Relaxed structures: P63/mmc TiSe(10-10) on P63/mmc Ru(0001)

4 cells of TiSe(10-10) on 15 of Ru(0001), with [2-423] along [7-5-20]; the film is strained by +2.7% and −0.1% in the plane and −0.7% along its normal. The learned potential PET-MAD placed the film on the substrate, for up to three pairs of terminations. DFT then relaxed up to 6 Å on each side of the interface, with the rest of the substrate held and the rest of the film rigid, and the same atoms of each slab alone.

The interface (90 Ru, 32 Se and 32 Ti atoms), relaxed in r2SCAN+rVV10:
154
Lattice="-2.6992 9.3502 0 -9.4471 -2.3375 0 0 0 38.4" pbc="T T F"
Ru -9.446 -0.78 7.57
Ru -6.747 -0.78 7.57
Ru -4.048 -0.78 7.57
Ru -8.097 1.557 7.57
Ru -5.397 1.557 7.57
Ru -2.698 1.557 7.57
Ru -9.446 3.895 7.57
Ru -6.747 3.895 7.57
Ru -4.048 3.895 7.57
Ru -1.349 3.895 7.57
Ru -10.796 6.232 7.57
Ru -8.097 6.232 7.57
Ru -5.397 6.232 7.57
Ru -2.698 6.232 7.57
Ru -4.048 8.57 7.57
Ru -8.097 -1.558 9.623
Ru -9.447 0.78 9.623
Ru -6.748 0.78 9.623
Ru -4.049 0.779 9.623
Ru -1.349 0.78 9.623
Ru -10.796 3.117 9.623
Ru -8.097 3.117 9.623
Ru -5.398 3.117 9.623
Ru -2.699 3.117 9.623
Ru -9.447 5.455 9.623
Ru -6.748 5.455 9.623
Ru -4.049 5.455 9.623
Ru -8.097 7.792 9.623
Ru -5.398 7.792 9.623
Ru -2.699 7.792 9.623
Ru -9.448 -0.78 11.774
Ru -6.749 -0.78 11.774
Ru -4.049 -0.78 11.774
Ru -8.098 1.557 11.774
Ru -5.399 1.557 11.774
Ru -2.7 1.557 11.774
Ru -9.448 3.895 11.774
Ru -6.749 3.895 11.774
Ru -4.049 3.895 11.774
Ru -1.35 3.895 11.774
Ru -10.797 6.232 11.774
Ru -8.098 6.232 11.774
Ru -5.399 6.232 11.774
Ru -2.7 6.232 11.774
Ru -4.049 8.57 11.774
Ru -8.082 -1.569 13.92
Ru -9.444 0.773 13.915
Ru -6.745 0.775 13.912
Ru -4.04 0.771 13.917
Ru -1.345 0.77 13.913
Ru -10.791 3.11 13.909
Ru -8.099 3.109 13.905
Ru -5.395 3.111 13.911
Ru -2.701 3.109 13.914
Ru -9.443 5.448 13.906
Ru -4.04 5.444 13.916
Ru -6.746 5.452 13.922
Ru -8.09 7.794 13.917
Ru -5.397 7.784 13.915
Ru -2.687 7.78 13.912
Ru -9.442 -0.782 16.004
Ru -6.751 -0.79 16.029
Ru -8.117 1.559 16.006
Ru -5.415 1.561 16.019
Ru -9.462 3.895 16.043
Ru -6.777 3.91 16.001
Ru -4.056 3.902 16.029
Ru -1.351 3.879 16.049
Ru -10.801 6.24 16.032
Ru -5.4 6.224 16.009
Ru -2.712 6.217 16.027
Ru -4.04 8.551 15.986
Ru -4.054 -0.803 16.068
Ru -2.687 1.571 16.055
Ru -8.099 6.238 16.06
Ru -6.774 0.748 18.102
Ru -4.073 0.793 18.087
Ru -1.309 0.788 18.091
Ru -10.801 3.094 18.149
Ru -8.163 3.122 18.122
Ru -5.417 3.146 18.085
Ru -9.444 5.444 18.139
Ru -5.441 7.747 18.122
Ru -2.725 7.777 18.124
Ru -8.082 -1.507 18.231
Ru -9.495 0.759 18.249
Ru -2.689 3.123 18.161
Ru -4.082 5.42 18.233
Ru -8.09 7.783 18.182
Ru -6.766 5.514 18.267
Se -6.97 2.314 20.185
Se -10.179 4.302 20.238
Se -4.055 8.422 20.19
Ti -1.763 1.705 20.258
Ti -4.549 3.379 20.287
Ti -7.654 4.815 20.337
Ti -10.976 6.736 20.265
Ti -6.603 -0.222 20.439
Ti -3.184 5.968 20.391
Se -4.17 0.797 20.518
Ti -9.53 1.828 20.455
Ti -6.47 7.548 20.471
Se -2.406 3.764 21.728
Se -9.009 -0.571 21.796
Se -5.543 5.286 21.82
Se -8.705 6.888 21.796
Se -2.844 -0.511 23.039
Se -5.999 1.08 23.044
Se -8.8 3.106 22.969
Se -2.559 7.072 22.989
Ti -0.395 0.041 24.001
Ti -3.708 1.877 24.006
Ti -6.354 3.476 23.98
Ti -1.646 4.788 24.018
Ti -9.712 5.435 23.997
Ti -5.1 -1.128 24.083
Ti -8.365 0.803 24.064
Ti -4.922 6.594 24.099
Se -1.224 2.392 24.841
Se -7.558 -1.595 24.892
Se -4.107 4.242 24.873
Se -7.246 5.85 24.865
Se -4.341 0.414 25.947
Se -7.378 2.167 25.947
Se -10.414 3.92 25.947
Se -4.004 8.011 25.947
Ti -6.684 -0.135 26.922
Ti -2.003 0.961 26.921
Ti -9.72 1.618 26.922
Ti -5.04 2.714 26.921
Ti -8.076 4.467 26.921
Ti -3.31 5.709 26.922
Ti -11.113 6.22 26.921
Ti -6.346 7.462 26.922
Se -9.066 -0.756 27.689
Se -2.655 3.335 27.689
Se -5.692 5.088 27.689
Se -8.728 6.841 27.689
Se -2.824 -0.46 29.053
Se -5.861 1.294 29.053
Se -8.897 3.047 29.053
Se -2.487 7.138 29.053
Ti -5.289 -1.22 29.606
Ti -0.364 0.3 29.611
Ti -8.326 0.533 29.606
Ti -3.4 2.053 29.611
Ti -6.437 3.806 29.611
Ti -1.916 4.624 29.606
Ti -9.473 5.559 29.611
Ti -4.952 6.377 29.606
Se -7.547 -1.627 30.852
Se -1.137 2.464 30.852
Se -4.173 4.217 30.852
Se -7.21 5.97 30.852

The strained slab of P63/mmc TiSe(10-10) alone (32 Se and 32 Ti atoms), relaxed in r2SCAN+rVV10:
64
Lattice="-2.6992 9.3502 0 -9.4471 -2.3375 0 0 0 24" pbc="T T F"
Se -4.48 0.25 6.575
Se -7.522 1.994 6.574
Se -10.553 3.757 6.574
Se -4.148 7.838 6.574
Ti -6.754 -0.198 7.819
Ti -2.197 0.68 7.819
Ti -9.808 1.563 7.804
Ti -5.249 2.446 7.803
Ti -8.27 4.186 7.818
Ti -3.378 5.645 7.818
Ti -11.321 5.952 7.803
Ti -6.433 7.406 7.804
Se -9.204 -0.919 8.286
Se -2.799 3.162 8.285
Se -5.83 4.925 8.285
Se -8.871 6.669 8.285
Se -2.969 -0.647 9.705
Se -5.989 1.135 9.704
Se -9.042 2.86 9.704
Se -2.616 6.978 9.703
Ti -5.36 -1.245 10.36
Ti -0.593 -0.003 10.361
Ti -8.362 0.492 10.372
Ti -3.6 1.73 10.374
Ti -6.665 3.503 10.361
Ti -1.985 4.599 10.358
Ti -9.674 5.237 10.373
Ti -4.99 6.336 10.372
Se -7.688 -1.808 11.417
Se -1.27 2.297 11.417
Se -4.314 4.037 11.417
Se -7.343 5.802 11.416
Se -4.478 0.244 12.522
Se -7.515 1.997 12.522
Se -10.551 3.751 12.522
Se -4.141 7.841 12.522
Ti -6.821 -0.304 13.497
Ti -2.14 0.791 13.496
Ti -9.857 1.449 13.497
Ti -5.177 2.544 13.496
Ti -8.213 4.298 13.496
Ti -3.447 5.54 13.497
Ti -11.25 6.051 13.496
Ti -6.483 7.293 13.497
Se -9.203 -0.925 14.264
Se -2.792 3.165 14.264
Se -5.829 4.918 14.264
Se -8.866 6.672 14.264
Se -2.961 -0.629 15.628
Se -5.998 1.124 15.628
Se -9.034 2.877 15.628
Se -2.624 6.968 15.628
Ti -0.501 0.13 16.186
Ti -8.463 0.364 16.181
Ti -3.537 1.883 16.186
Ti -6.574 3.636 16.186
Ti -2.053 4.455 16.181
Ti -9.61 5.39 16.186
Ti -5.089 6.208 16.181
Ti -8.126 7.961 16.181
Se -7.685 -1.796 17.427
Se -1.274 2.294 17.427
Se -4.311 4.048 17.427
Se -7.347 5.801 17.427
